Relaxed crystal structures

Hg2SbI (P-4m2), no spin, relaxed in r2SCAN+rVV10:
{"group": "P-4m2", "cell": {"a": 4.941, "c": 6.108}, "sites": [["Sb", "1a", 0, 0, 0], ["I", "1c", 0.5, 0.5, 0.5], ["Hg", "2g", 0, 0.5, 0.1838]]}

Hg2BiI (P-4m2), no spin, relaxed in r2SCAN+rVV10:
{"group": "P-4m2", "cell": {"a": 5.095, "c": 6.068}, "sites": [["Bi", "1a", 0, 0, 0], ["I", "1c", 0.5, 0.5, 0.5], ["Hg", "2g", 0, 0.5, 0.1948]]}
